Relaxed point defects in Ag2HgGeTe3Se (Cm)

Each is one defect in a periodic cell, named by the atoms that it adds and removes. Nearby atoms may have rearranged, and its site needn't be the most stable one. Unless it was free, the lattice is the bulk crystal's, which may come from another functional.

Te in place of one Ag atom (Ag11Ge6Hg6Se6Te19, charge +3), relaxed in r2SCAN+rVV10:
48
Lattice="-4.332 -8.8299 6.1413 4.332 -8.8299 -6.1413 8.8896 -4.4149 6.1613" pbc="T T T"
Se 4.451 -9.068 -4.232
Ge 2.369 -8.831 -3.11
Te 2.09 -6.75 -1.567
Te 6.618 -11.258 -1.5
Te 2.102 -10.839 -1.472
Ag 4.314 -11.299 0.024
Ag 8.809 -10.896 0.102
Ag 4.203 -6.504 0.12
Ag 4.243 -15.356 0.177
Te 9.284 -13.298 1.314
Te 0.267 -13.085 1.328
Te 4.832 -8.893 1.308
Te 0.35 -4.508 1.289
Se 4.465 -13.274 1.649
Se 8.828 -8.773 1.57
Se 4.378 -4.449 1.648
Se -0.061 -8.862 1.775
Ge 6.917 -17.48 2.823
Hg -1.911 -3.966 2.762
Ge 2.511 -13.337 2.937
Ge 6.88 -8.799 2.948
Ge 2.396 -4.421 2.97
Hg -2.062 -13.246 3.051
Hg 7.134 -13.144 3.079
Hg 2.722 -8.821 3.108
Hg 2.822 -17.714 3.252
Te 6.492 -19.65 4.268
Te 2.037 -11.251 4.413
Te 6.5 -15.514 4.471
Te 2.083 -15.342 4.54
Te 6.621 -10.837 4.549
Te -2.128 -6.626 4.459
Te 2.043 -6.508 4.521
Te -2.329 -10.881 4.568
Te 6.57 -6.793 4.597
Ag 4.233 -10.775 5.938
Te 8.743 -20.057 6.068
Ag 8.607 -15.029 6.085
Ag -0.148 -11.344 6.126
Ag 4.219 -6.798 6.089
Ag 4.258 -15.564 6.156
Ag 8.721 -11.395 6.188
Ag 8.685 -6.455 6.27
Te 4.748 -13.135 7.378
Te 0.485 -8.957 7.423
Se 4.547 -8.838 7.648
Hg 2.564 -13.482 9.039
Ge 6.759 -13.309 9.064

Te in place of one Ag atom (Ag11Ge6Hg6Se6Te19, charge +1), loosely relaxed in r2SCAN+rVV10:
48
Lattice="-4.332 -8.8299 6.1413 4.332 -8.8299 -6.1413 8.8896 -4.4149 6.1613" pbc="T T T"
Se 4.489 -8.984 -4.307
Hg 2.371 -12.85 -3.2
Ge 2.447 -8.844 -3.142
Te 2.09 -6.766 -1.616
Te 6.573 -11.159 -1.542
Te 2.049 -10.784 -1.42
Ag 8.877 -10.808 -0.063
Ag 3.904 -15.027 0.038
Ag 4.287 -11.308 0.031
Ag 4.241 -6.54 -0.006
Ag -0.182 -11.122 0.329
Te 4.646 -17.463 1.229
Te 9.352 -13.22 1.255
Te 0.561 -13.513 1.387
Te 4.766 -8.871 1.365
Te 0.231 -4.549 1.361
Se 4.269 -4.484 1.592
Se 8.91 -8.861 1.665
Se 4.508 -13.207 1.771
Se -0.03 -8.942 1.751
Ge 6.816 -17.368 2.756
Ge 6.89 -8.841 2.923
Hg -1.657 -13.241 3.047
Ge -2.067 -8.947 2.951
Ge 2.33 -4.378 2.971
Ge 2.523 -13.129 3.068
Hg 7.21 -13.145 3.058
Hg 2.658 -8.784 3.191
Hg 2.686 -17.522 3.254
Te 6.211 -19.679 3.752
Te -2.478 -6.753 4.439
Te 6.736 -15.504 4.546
Te 1.915 -6.419 4.549
Te -2.277 -10.965 4.576
Te 6.654 -10.857 4.555
Te 6.591 -6.816 4.567
Te 2.277 -15.176 4.704
Te 2.143 -11.115 4.676
Te 8.216 -20.576 5.58
Ag 4.183 -6.672 5.972
Ag 4.503 -15.718 6.173
Ag 8.76 -11.424 6.22
Ag 4.378 -10.745 6.157
Ag -0.155 -11.161 6.301
Ag 8.719 -6.515 6.285
Te 4.889 -13.204 7.349
Se 4.502 -8.644 7.653
Hg 2.63 -13.638 8.858

Ag in place of one Se atom (Ag13Ge6Hg6Se5Te18, charge +1), relaxed in r2SCAN+rVV10:
48
Lattice="-4.332 -8.8299 6.1413 4.332 -8.8299 -6.1413 8.8896 -4.4149 6.1613" pbc="T T T"
Ag 4.578 -10.359 -3.58
Ge 2.539 -8.826 -3.412
Hg 2.336 -13.174 -2.848
Te 6.48 -11.203 -1.623
Te 1.865 -10.742 -1.608
Te 2.011 -6.885 -1.647
Ag 4.048 -11.261 -0.086
Ag 4.071 -6.479 0.044
Ag 4.426 -15.221 0.127
Ag 8.607 -10.768 0.112
Te 4.779 -8.879 1.235
Te 9.158 -13.192 1.316
Te 0.268 -13.289 1.383
Te 0.269 -4.313 1.459
Se 4.426 -13.17 1.638
Se 0 -8.736 1.612
Se 4.434 -4.466 1.61
Se 8.819 -8.731 1.657
Ge 6.888 -17.666 2.947
Ge 2.429 -13.269 2.898
Ge -1.982 -8.803 2.904
Ge 6.808 -8.809 2.911
Ge 2.484 -4.465 2.934
Hg 2.594 -8.892 2.982
Hg -1.926 -13.344 3.149
Hg 7.041 -13.252 3.122
Hg 2.917 -17.55 3.23
Te 6.44 -19.761 4.464
Te 2.035 -15.283 4.537
Te 2.165 -11.225 4.495
Te -2.128 -10.856 4.517
Te 6.559 -10.851 4.512
Te 6.463 -6.77 4.541
Te 2.214 -6.53 4.491
Te 6.561 -15.622 4.552
Te -2.059 -6.829 4.621
Ag 8.767 -19.668 5.732
Ag 8.78 -6.642 5.902
Ag 4.239 -15.64 6.078
Ag 4.302 -10.838 6.128
Ag -0.026 -11.275 6.19
Ag 8.669 -11.105 6.194
Ag 4.261 -6.781 6.289
Ag 8.588 -15.286 6.362
Te 4.85 -13.239 7.423
Te 0.529 -8.859 7.419
Se 4.529 -8.869 7.781
Hg 2.725 -13.302 9.208

Ag in place of one Se atom (Ag13Ge6Hg6Se5Te18, charge -1), loosely relaxed in r2SCAN+rVV10:
48
Lattice="-4.332 -8.8299 6.1413 4.332 -8.8299 -6.1413 8.8896 -4.4149 6.1613" pbc="T T T"
Ag 4.732 -10.231 -3.895
Ge 2.526 -8.837 -3.447
Hg 2.397 -13.136 -2.85
Te 6.481 -11.041 -1.778
Te 2.05 -6.883 -1.643
Te 2.034 -10.725 -1.545
Ag 4.285 -11.341 -0.077
Ag 4.228 -6.443 -0.08
Ag 8.56 -10.828 -0.005
Ag -0.079 -15.757 0.157
Ag -0.124 -10.839 0.205
Ag 4.226 -15.54 0.266
Te 9.096 -13.227 1.314
Te 4.749 -8.883 1.253
Te 0.323 -13.28 1.421
Te 0.283 -4.273 1.44
Se 4.356 -13.295 1.62
Se 0.025 -8.698 1.618
Te 4.739 -17.801 1.717
Se 8.809 -8.834 1.652
Se 4.383 -4.537 1.68
Hg 1.791 -16.768 1.842
Ge -1.979 -8.766 2.891
Ge 6.792 -8.836 2.9
Ge 6.957 -17.718 3.024
Hg 6.884 -13.288 2.996
Ge 2.427 -13.211 3.039
Ge 2.433 -4.4 3.04
Hg 2.656 -8.762 3.106
Hg -1.889 -13.31 3.201
Te 2.195 -15.304 4.512
Te 6.578 -10.89 4.499
Te -2.014 -10.826 4.541
Te 6.456 -6.792 4.529
Te 6.713 -15.627 4.582
Te 2.181 -11.114 4.573
Te -2.186 -6.776 4.579
Te 2.072 -6.473 4.604
Te 6.65 -19.784 4.69
Ag 8.822 -6.616 5.77
Ag 4.377 -15.771 6.031
Ag 8.701 -11.078 6.183
Ag 4.378 -10.907 6.202
Ag 4.223 -6.835 6.255
Ag 0.041 -11.232 6.357
Te 4.813 -13.356 7.439
Se 4.586 -8.878 7.808
Hg 2.648 -13.227 9.221

Ag in place of one Se atom (Ag13Ge6Hg6Se5Te18, charge -3), relaxed in r2SCAN+rVV10:
48
Lattice="-4.332 -8.8299 6.1413 4.332 -8.8299 -6.1413 8.8896 -4.4149 6.1613" pbc="T T T"
Ag 3.961 -7.928 -5.128
Ag 4.521 -10.07 -3.166
Te 6.878 -10.995 -1.824
Te 2.049 -10.769 -1.592
Te 2.029 -6.72 -1.503
Ag 4.498 -11.038 -0.352
Ag 4.089 -14.973 -0.301
Ag 4.466 -6.333 -0.208
Ag 8.858 -10.893 0.115
Ag -0.144 -11.052 0.243
Ag 0.219 -1.71 0.182
Te 0.34 -13.616 1.224
Te 4.779 -8.735 1.321
Te 0.37 -4.231 1.428
Hg 2.21 -17.56 1.516
Te 8.715 -13.279 1.469
Se 4.351 -13.081 1.474
Se 4.581 -4.335 1.539
Se -0.013 -8.791 1.56
Se 8.749 -8.783 1.639
Ge 11.026 -13.055 2.775
Ge 2.405 -13.286 2.855
Ge -2.007 -8.785 2.877
Ge 2.601 -4.352 2.905
Hg -1.876 -13.344 2.976
Ge 6.808 -8.807 3.021
Hg -2.019 -4.379 3.047
Ge 6.741 -17.964 3.056
Hg 2.565 -8.881 3.064
Hg 6.585 -13.426 3.241
Te 2.274 -15.491 4.198
Te -2.142 -10.915 4.403
Te 2.168 -11.254 4.508
Te -2.488 -6.782 4.475
Te 2.175 -6.43 4.464
Te 6.488 -10.891 4.574
Te 6.615 -15.765 4.683
Te 6.754 -6.805 4.754
Te 7.015 -20.014 5.183
Ag 4.22 -15.623 6.085
Ag 4.337 -6.799 6.099
Ag -0.058 -10.985 6.237
Ag 8.636 -11.062 6.257
Ag 4.27 -10.797 6.277
Te 0.643 -8.489 7.169
Te 4.721 -13.266 7.497
Se 4.463 -8.747 7.829
Hg 2.632 -13.199 9.436

Ag in place of one Te atom (Ag13Ge6Hg6Se6Te17, charge +1), loosely relaxed in r2SCAN+rVV10:
48
Lattice="-4.332 -8.8299 6.1413 4.332 -8.8299 -6.1413 8.8896 -4.4149 6.1613" pbc="T T T"
Se 4.22 -8.893 -4.471
Ge 2.226 -8.535 -3.143
Hg 2.571 -13.159 -3.006
Te 6.558 -11.181 -1.556
Te 2.057 -10.746 -1.64
Ag 4.209 -11.309 -0.119
Ag 4.127 -15.245 -0.02
Ag -0.091 -6.698 0.133
Ag 8.662 -10.951 0.228
Ag 4.708 -6.346 0.464
Te 9.189 -13.461 1.209
Te 4.72 -17.605 1.309
Te 0.413 -13.268 1.299
Te 4.648 -8.906 1.271
Te 0.401 -4.309 1.302
Se -0.002 -8.881 1.542
Se 4.418 -13.233 1.581
Se 8.777 -8.802 1.694
Se 4.446 -4.157 1.674
Hg 2.45 -17.734 2.946
Ge 6.793 -17.686 2.942
Hg 6.951 -13.443 2.851
Ge 2.462 -13.223 2.94
Ge -1.979 -8.861 2.868
Ge 6.725 -8.8 2.91
Ge 2.459 -4.364 2.951
Hg 2.477 -8.818 3.057
Hg -1.628 -13.343 3.216
Ag 9.655 -10.864 3.412
Te 1.994 -15.339 4.418
Te 6.809 -10.965 4.434
Te 6.516 -15.634 4.547
Te -2.23 -10.913 4.527
Te -2.31 -6.793 4.455
Te 6.472 -6.772 4.519
Te 2.079 -6.444 4.476
Te 6.556 -19.663 4.633
Te 2.371 -11.193 4.585
Ag 4.158 -15.726 6.017
Ag 0.017 -11.093 6.008
Ag 4.176 -7.103 6.046
Ag 8.71 -15.337 6.11
Ag 8.663 -6.379 6.07
Ag 4.566 -10.921 6.24
Ag 8.713 -20.118 6.256
Te 4.788 -13.38 7.469
Se 4.484 -8.872 7.843
Hg 2.674 -13.15 9.286

Ag in place of one Te atom (Ag13Ge6Hg6Se6Te17, charge -1), relaxed in r2SCAN+rVV10:
48
Lattice="-4.332 -8.8299 6.1413 4.332 -8.8299 -6.1413 8.8896 -4.4149 6.1613" pbc="T T T"
Se 4.267 -8.837 -4.387
Hg 2.569 -13.133 -3.023
Te 6.549 -10.9 -1.808
Te 2.144 -10.795 -1.5
Te 2.09 -6.754 -1.548
Ag 8.658 -10.868 -0.108
Ag 4.467 -11.23 -0.013
Ag 4.335 -6.327 0.037
Ag 4.038 -15.561 0.386
Te 9.076 -13.209 1.319
Te 0.249 -13.204 1.364
Te 4.633 -8.794 1.394
Te 0.398 -4.429 1.355
Se 8.728 -8.826 1.549
Se 4.256 -13.273 1.631
Se -0.019 -8.886 1.6
Se 4.427 -4.389 1.808
Hg 3.018 -17.466 2.233
Ge 6.913 -17.752 2.579
Ge -1.979 -8.813 2.932
Ge 6.787 -8.814 2.933
Hg 6.854 -13.352 3.044
Hg -2.029 -13.257 3.006
Ge 2.302 -13.182 3.044
Ge 11.134 -13.208 2.969
Ge 2.396 -4.307 3.072
Hg 2.483 -8.654 3.205
Te 6.523 -15.764 4.375
Te 2.142 -15.339 4.439
Te -2.377 -10.862 4.525
Te 6.577 -10.915 4.483
Te -2.187 -6.766 4.539
Te 6.729 -19.578 4.554
Te 6.552 -6.781 4.57
Te 1.997 -6.356 4.747
Te 2.156 -11.031 4.762
Ag -0.29 -11.691 5.985
Ag 4.288 -15.599 6.085
Ag 8.618 -15.304 6.072
Ag 8.68 -11.239 6.192
Ag 4.251 -6.842 6.182
Ag 8.802 -20.101 6.281
Ag 4.456 -10.807 6.263
Ag 8.621 -6.409 6.309
Ag 0.903 -9.289 6.814
Te 4.816 -13.267 7.486
Se 4.802 -8.768 7.81
Hg 2.753 -13.172 9.41

Ag in place of one Te atom (Ag13Ge6Hg6Se6Te17, charge -3), relaxed in r2SCAN+rVV10:
48
Lattice="-4.332 -8.8299 6.1413 4.332 -8.8299 -6.1413 8.8896 -4.4149 6.1613" pbc="T T T"
Se 4.17 -8.917 -4.373
Hg 2.657 -13.099 -3.005
Te 6.612 -10.57 -1.901
Te 2.133 -6.781 -1.497
Te 2.217 -10.793 -1.421
Ag 4.581 -6.43 -0.097
Ag 4.07 -15.575 0.033
Ag 4.668 -11.3 -0.016
Ag 8.541 -10.842 0.01
Te 8.936 -13.242 1.401
Te 4.678 -8.846 1.396
Te 0.479 -4.368 1.405
Se 4.33 -13.438 1.519
Te 0.389 -13.328 1.478
Se 4.398 -4.274 1.464
Se -0.137 -8.815 1.618
Se 8.735 -8.842 1.729
Hg 3.3 -17.688 1.762
Ge 6.827 -17.655 2.824
Ge 11.054 -13.234 3.001
Ge 6.742 -8.806 3.026
Hg 6.647 -13.367 3.098
Hg -1.888 -13.261 3.094
Hg 2.486 -8.797 3.136
Ge 2.545 -4.153 3.138
Ge 2.476 -13.524 3.216
Te 2.263 -15.98 4.238
Te -2.438 -10.846 4.489
Te -2.393 -6.761 4.481
Te 6.607 -19.647 4.633
Te 2.066 -11.103 4.646
Te 6.479 -10.884 4.595
Te 6.419 -6.712 4.561
Te 2.049 -6.5 4.638
Te 6.601 -15.691 4.665
Ag -0.264 -10.954 6.146
Ag 4.191 -15.677 6.159
Ag 8.685 -11.137 6.207
Ag 8.537 -6.449 6.247
Ag 8.689 -20.147 6.343
Ag 8.785 -15.381 6.273
Ag 4.201 -10.582 6.29
Ag 4.153 -6.987 6.308
Ag 1.651 -8.821 6.51
Te 4.626 -13.212 7.408
Se 4.78 -8.776 8.047
Ge 6.731 -13.22 9.025
Hg 2.383 -13.1 9.167

Ag in place of one Te atom (Ag13Ge6Hg6Se6Te17, charge -2, atomic moments summing to 0.7 μB), loosely relaxed in r2SCAN+rVV10:
48
Lattice="-4.332 -8.8299 6.1413 4.332 -8.8299 -6.1413 8.8896 -4.4149 6.1613" pbc="T T T"
Se 4.223 -8.905 -4.354
Hg 2.669 -13.116 -2.972
Te 6.583 -10.818 -1.873
Te 2.108 -6.777 -1.508
Te 2.18 -10.797 -1.428
Ag 4.5 -6.391 -0.06
Ag 4.575 -11.305 -0.003
Ag 8.539 -10.877 0.008
Ag 4.046 -15.566 0.132
Te 0.303 -13.294 1.401
Te 8.99 -13.266 1.385
Te 4.664 -8.832 1.376
Te 0.437 -4.399 1.364
Se 4.443 -4.272 1.524
Se 4.34 -13.413 1.562
Se -0.105 -8.81 1.635
Se 8.712 -8.829 1.656
Hg 3.335 -17.71 1.875
Ge 6.896 -17.682 2.779
Ge 11.092 -13.237 2.997
Ge 6.749 -8.807 3
Ge 2.524 -4.259 3.031
Ge 2.405 -13.405 3.056
Hg -1.949 -13.254 3.08
Hg 6.787 -13.346 3.146
Hg 2.479 -8.801 3.139
Te 2.222 -15.688 4.269
Te -2.418 -10.839 4.507
Te -2.348 -6.758 4.515
Te 6.611 -19.631 4.625
Te 6.573 -15.708 4.605
Te 6.465 -10.885 4.571
Te 6.44 -6.736 4.573
Te 2.049 -11.151 4.652
Te 2.032 -6.476 4.661
Ag 4.194 -15.618 6.148
Ag 8.719 -15.323 6.242
Ag 8.649 -11.184 6.178
Ag -0.292 -10.992 6.197
Ag 8.676 -20.17 6.329
Ag 4.198 -10.607 6.275
Ag 4.155 -6.999 6.294
Ag 8.543 -6.418 6.263
Ag 1.644 -8.832 6.521
Te 4.682 -13.195 7.428
Se 4.827 -8.793 8.001
Ge 6.772 -13.209 9.056
Hg 2.524 -13.135 9.256

Ag in place of one Hg atom (Ag13Ge6Hg5Se6Te18, charge -1), relaxed in r2SCAN+rVV10:
48
Lattice="-4.332 -8.8299 6.1413 4.332 -8.8299 -6.1413 8.8896 -4.4149 6.1613" pbc="T T T"
Se 4.357 -8.833 -4.479
Ge 2.352 -8.826 -3.234
Te 6.503 -11.146 -1.665
Te 2.096 -10.869 -1.615
Te 2.096 -6.787 -1.604
Ag 4.231 -15.264 0.046
Ag 4.28 -11.25 -0.018
Ag 8.629 -10.846 -0.011
Ag 4.289 -6.406 -0.017
Te 4.746 -17.653 1.323
Te 0.368 -13.246 1.304
Te 9.158 -13.24 1.303
Te 4.756 -8.828 1.295
Te 0.37 -4.413 1.303
Se 4.403 -13.231 1.633
Se 0.008 -8.834 1.628
Se 8.826 -8.839 1.628
Se 4.41 -4.42 1.625
Ge 6.815 -17.651 2.89
Ge -1.984 -8.822 2.918
Ge 6.834 -8.824 2.917
Ag 2.556 -17.669 3.002
Ge 2.434 -13.258 2.97
Ge 2.441 -4.385 2.965
Hg -1.816 -13.253 3.063
Hg 6.97 -13.257 3.062
Hg 2.609 -8.831 3.096
Hg -1.815 -4.41 3.056
Te 6.591 -19.692 4.528
Te 6.569 -15.619 4.538
Te 2.167 -15.344 4.46
Te 2.135 -11.185 4.543
Te -2.255 -10.877 4.516
Te 6.57 -10.871 4.525
Te -2.243 -6.777 4.532
Te 6.567 -6.779 4.533
Te 2.143 -6.465 4.525
Ag 4.265 -15.662 6.145
Ag 8.709 -20.086 6.195
Ag 8.714 -15.258 6.164
Ag -0.127 -11.206 6.19
Ag 8.712 -11.236 6.173
Ag 4.298 -10.841 6.156
Ag 4.291 -6.824 6.156
Ag 8.701 -6.405 6.189
Te 4.835 -13.256 7.44
Se 4.508 -8.831 7.779
Hg 2.639 -13.23 9.196

Hg in place of one Se atom (Ag12Ge6Hg7Se5Te18, charge +2), relaxed in r2SCAN+rVV10:
48
Lattice="-4.332 -8.8299 6.1413 4.332 -8.8299 -6.1413 8.8896 -4.4149 6.1613" pbc="T T T"
Hg 4.428 -9.059 -4.602
Te 6.401 -11.129 -1.606
Te 2.06 -6.691 -1.561
Te 1.912 -10.923 -1.526
Ag 4.119 -11.295 -0.035
Ag 8.55 -10.827 -0.001
Ag 4.479 -15.282 0.072
Ag 4.153 -6.503 0.16
Te 0.338 -13.492 1.306
Te 4.752 -8.915 1.317
Te 4.848 -17.67 1.385
Te 9.026 -13.161 1.444
Te 0.265 -4.253 1.419
Se 4.381 -13.259 1.628
Se 0.019 -8.787 1.556
Se 8.761 -8.801 1.597
Se 4.407 -4.452 1.691
Hg -2.019 -13.264 2.88
Ge -1.948 -8.841 2.9
Ge 6.883 -17.73 3.041
Ge 2.402 -13.269 2.953
Hg 2.48 -8.788 2.975
Ge 6.793 -8.827 2.962
Hg -2.072 -4.431 3.024
Ge 2.41 -4.372 2.969
Hg 6.729 -13.293 3.132
Ge 10.999 -13.233 3.126
Hg 2.785 -17.59 3.212
Te 2.242 -11.174 4.49
Te -1.884 -10.922 4.478
Te -2.002 -6.823 4.546
Te 2.297 -6.45 4.529
Te 6.534 -19.803 4.612
Te 6.634 -15.674 4.622
Te 2.053 -15.289 4.57
Te 6.637 -10.879 4.568
Te 6.537 -6.792 4.608
Ag 8.97 -6.698 5.705
Ag 8.878 -20.15 5.882
Ag 4.281 -15.66 6.052
Ag 4.381 -10.945 6.141
Ag 0.159 -11.258 6.298
Ag 8.728 -11.041 6.29
Ag 4.345 -6.733 6.352
Ag 8.651 -15.442 6.457
Te 4.829 -13.314 7.484
Se 4.456 -8.901 7.744
Hg 2.656 -13.308 9.216

Hg in place of one Se atom (Ag12Ge6Hg7Se5Te18, charge -2), relaxed in r2SCAN+rVV10:
48
Lattice="-4.332 -8.8299 6.1413 4.332 -8.8299 -6.1413 8.8896 -4.4149 6.1613" pbc="T T T"
Hg 5.827 -8.762 -3.908
Ge 2.535 -8.768 -3.229
Hg 2.314 -12.997 -3.043
Hg 2.177 -4.477 -2.887
Te 6.585 -11.058 -1.688
Te 2.047 -10.76 -1.458
Te 2.015 -6.813 -1.436
Ag 4.343 -11.376 -0.145
Ag 8.699 -10.964 0.019
Ag 4.314 -6.426 -0.039
Ag 4.485 -15.4 0.177
Hg 12.633 -13.316 0.247
Te 4.7 -8.916 1.23
Te 9.086 -13.223 1.533
Te 0.325 -4.431 1.528
Te 0.207 -13.297 1.602
Se 4.317 -13.255 1.647
Se 8.776 -8.902 1.645
Se -0.009 -8.811 1.605
Te 4.545 -17.624 1.719
Se 4.43 -4.504 1.71
Ge 6.816 -17.574 2.924
Ge 6.727 -8.864 2.886
Ge -1.972 -8.789 2.942
Hg 2.54 -8.79 3.045
Ge 2.398 -13.275 3.079
Hg 6.779 -13.227 3.058
Ge 2.475 -4.365 3.084
Te 2.192 -15.394 4.494
Te 6.693 -6.822 4.526
Te -1.891 -6.688 4.471
Te 6.668 -19.622 4.58
Te 6.649 -15.584 4.615
Te 2.243 -11.138 4.592
Te 6.512 -10.855 4.563
Te -1.791 -10.82 4.563
Te 2.318 -6.48 4.626
Ag 9.116 -7.097 5.663
Ag 9.063 -19.502 5.787
Ag 4.326 -15.779 6.106
Ag 4.521 -6.714 6.243
Ag 8.605 -11.142 6.251
Ag 4.352 -10.94 6.328
Ag 8.732 -15.399 6.352
Ag 0.257 -11.14 6.502
Te 4.818 -13.373 7.53
Se 4.526 -8.815 7.788
Hg 2.604 -13.173 9.298

Hg in place of one Te atom (Ag12Ge6Hg7Se6Te17, charge +2), loosely relaxed in r2SCAN+rVV10:
48
Lattice="-4.332 -8.8299 6.1413 4.332 -8.8299 -6.1413 8.8896 -4.4149 6.1613" pbc="T T T"
Se 4.306 -8.971 -4.493
Ge 2.303 -8.834 -3.219
Te 6.464 -11.194 -1.577
Te 2.062 -10.88 -1.595
Hg 2.182 -6.54 -1.604
Ag 4.194 -15.233 0.021
Ag 4.174 -11.298 0.017
Ag 8.615 -10.963 0.052
Ag 4.391 -6.399 0.255
Te 4.765 -17.618 1.306
Te 9.158 -13.364 1.28
Te 0.343 -13.337 1.261
Te 4.749 -8.899 1.291
Te 0.383 -4.331 1.287
Se 0.064 -8.881 1.572
Se 8.857 -8.875 1.578
Se 4.4 -13.261 1.659
Se 4.421 -4.295 1.653
Ge -1.955 -8.779 2.827
Ge 6.832 -17.66 2.947
Ge 2.401 -13.247 2.939
Hg -1.863 -12.941 2.878
Ge 6.873 -8.819 2.905
Hg 2.582 -17.718 3.039
Hg 7.005 -13.323 3.045
Ge 2.441 -4.39 2.952
Hg 2.603 -8.853 3.106
Hg -1.775 -4.429 3.09
Te 2.028 -15.343 4.475
Te 6.729 -10.899 4.503
Te -2.199 -10.758 4.545
Te -2.263 -6.79 4.518
Te 6.507 -6.762 4.485
Te 2.117 -6.465 4.506
Te 6.569 -19.695 4.571
Te 6.493 -15.617 4.55
Te 2.24 -11.216 4.58
Ag 8.686 -6.435 6.023
Ag 4.172 -15.672 6.124
Ag 8.671 -15.333 6.137
Ag -0.047 -11.155 6.135
Ag 4.46 -10.822 6.144
Ag 4.242 -6.96 6.106
Ag 8.699 -20.218 6.21
Ag 8.712 -11.159 6.316
Te 4.826 -13.27 7.412
Se 4.515 -8.844 7.821
Hg 2.716 -13.187 9.243

Hg in place of one Te atom (Ag12Ge6Hg7Se6Te17, charge -2), loosely relaxed in r2SCAN+rVV10:
48
Lattice="-4.332 -8.8299 6.1413 4.332 -8.8299 -6.1413 8.8896 -4.4149 6.1613" pbc="T T T"
Se 4.242 -8.908 -4.385
Ge 2.244 -8.834 -3.147
Te 6.567 -10.838 -1.827
Te 2.218 -10.837 -1.459
Te 2.133 -6.774 -1.525
Ag 8.635 -10.872 -0.077
Ag 3.989 -15.271 0.03
Ag 4.577 -11.309 0.024
Ag 4.407 -6.36 0.04
Te 0.384 -13.277 1.425
Te 9.042 -13.209 1.408
Te 4.678 -8.844 1.389
Te 0.417 -4.43 1.36
Se 4.394 -13.342 1.64
Se 8.768 -8.888 1.642
Se -0.01 -8.835 1.639
Se 4.438 -4.353 1.706
Hg 2.925 -17.418 2.128
Ge 6.772 -17.68 2.716
Ge -2.024 -8.808 2.894
Hg -1.903 -13.279 3.037
Ge 6.793 -8.825 2.965
Hg -1.821 -4.279 3.013
Ge 2.451 -13.29 3.125
Ge 2.44 -4.261 3.068
Hg 6.843 -13.369 3.164
Hg 2.512 -8.686 3.176
Te 2.189 -15.515 4.431
Te -2.427 -10.871 4.471
Te 6.522 -10.886 4.55
Te -2.384 -6.743 4.454
Te 6.502 -6.747 4.526
Te 6.675 -19.637 4.609
Te 6.621 -15.721 4.601
Te 2.13 -11.091 4.663
Te 2.082 -6.368 4.697
Ag -0.305 -11.56 5.962
Ag 4.296 -15.705 6.142
Ag 8.78 -15.329 6.205
Ag 8.695 -11.235 6.164
Ag 8.727 -20.129 6.35
Ag 4.327 -10.78 6.292
Ag 4.286 -6.834 6.264
Ag 8.568 -6.466 6.281
Hg 0.796 -8.963 6.481
Te 4.781 -13.286 7.431
Se 4.684 -8.785 7.885
Hg 2.68 -13.126 9.31

Hg in place of one Te atom (Ag12Ge6Hg7Se6Te17, charge -4), relaxed in r2SCAN+rVV10:
48
Lattice="-4.332 -8.8299 6.1413 4.332 -8.8299 -6.1413 8.8896 -4.4149 6.1613" pbc="T T T"
Se 4.255 -8.886 -4.478
Ge 2.287 -8.822 -3.172
Te 6.546 -10.731 -1.677
Te 2.321 -6.741 -1.618
Te 2.299 -10.861 -1.522
Ag 0.005 -10.905 0.024
Ag 8.704 -10.853 -0.024
Ag 3.909 -15.316 0.194
Ag 4.582 -11.189 0.257
Ag 4.477 -6.401 0.257
Te 0.826 -13.234 1.362
Te 9.081 -13.233 1.404
Te 0.382 -4.355 1.397
Se -0.249 -8.756 1.52
Te 4.07 -8.807 1.586
Se 9.097 -8.898 1.663
Se 4.547 -13.353 1.753
Se 4.346 -4.28 1.803
Hg 2.937 -17.448 2.033
Hg -1.679 -13.514 2.457
Ge 6.685 -8.85 2.52
Ge 6.788 -17.687 2.698
Hg -1.907 -4.333 3.01
Ge 2.347 -4.161 3.161
Ge 2.641 -13.425 3.276
Hg 6.952 -13.257 3.304
Hg 1.884 -8.666 3.269
Te -2.367 -11.014 4.308
Te 6.635 -10.769 4.485
Te 6.528 -6.914 4.464
Te -2.386 -6.777 4.473
Te 6.687 -19.661 4.555
Te 2.217 -15.675 4.552
Te 6.724 -15.721 4.577
Te 2.127 -11.236 4.697
Te 1.996 -6.245 4.779
Ag -0.348 -11.504 5.996
Ag 8.893 -11.083 6.022
Ag 4.428 -10.825 6.137
Ag 4.329 -6.79 6.139
Ag 8.684 -6.423 6.111
Ag 4.424 -15.738 6.165
Ag 8.688 -19.992 6.387
Hg 0.946 -8.967 6.442
Te 4.638 -13.282 7.462
Se 4.655 -8.809 7.766
Ge 6.7 -13.268 9.056
Hg 2.581 -13.282 9.444

Hg in place of one Te atom (Ag12Ge6Hg7Se6Te17, charge +1, atomic moments summing to 0.7 μB), relaxed in r2SCAN+rVV10:
48
Lattice="-4.332 -8.8299 6.1413 4.332 -8.8299 -6.1413 8.8896 -4.4149 6.1613" pbc="T T T"
Se 4.331 -8.984 -4.545
Ge 2.356 -8.698 -3.184
Te 6.458 -11.192 -1.589
Te 2.066 -10.823 -1.594
Hg 2.203 -6.439 -1.481
Ag 4.192 -15.23 0.005
Ag 4.172 -11.336 0
Ag 8.61 -10.97 0.038
Ag 4.42 -6.395 0.312
Te 4.752 -17.617 1.305
Te 0.342 -13.377 1.276
Te 9.192 -13.351 1.273
Te 4.746 -8.922 1.285
Te 0.371 -4.348 1.307
Se 0.05 -8.915 1.541
Se 8.845 -8.89 1.585
Se 4.396 -13.272 1.671
Se 4.436 -4.275 1.688
Ge -1.946 -8.778 2.83
Ge 6.823 -17.662 2.942
Hg -1.873 -12.941 2.875
Ge 6.86 -8.823 2.91
Hg 2.514 -17.72 2.977
Ge 2.399 -13.261 2.951
Hg 7.034 -13.318 3.017
Ge 2.436 -4.391 2.953
Hg 2.573 -8.848 3.078
Hg -1.787 -4.351 3.122
Te 6.492 -15.611 4.534
Te 2.027 -15.352 4.488
Te 6.721 -10.907 4.502
Te -2.2 -10.755 4.54
Te -2.256 -6.77 4.485
Te 6.499 -6.77 4.482
Te 2.125 -6.47 4.501
Te 6.564 -19.689 4.575
Te 2.238 -11.217 4.572
Ag 8.682 -6.469 6.012
Ag 4.18 -15.694 6.122
Ag 8.672 -15.397 6.128
Ag -0.046 -11.164 6.129
Ag 4.455 -10.851 6.141
Ag 4.247 -6.939 6.132
Ag 8.717 -20.234 6.163
Ag 8.703 -11.168 6.325
Te 4.827 -13.292 7.421
Se 4.499 -8.865 7.814
Hg 2.728 -13.188 9.264
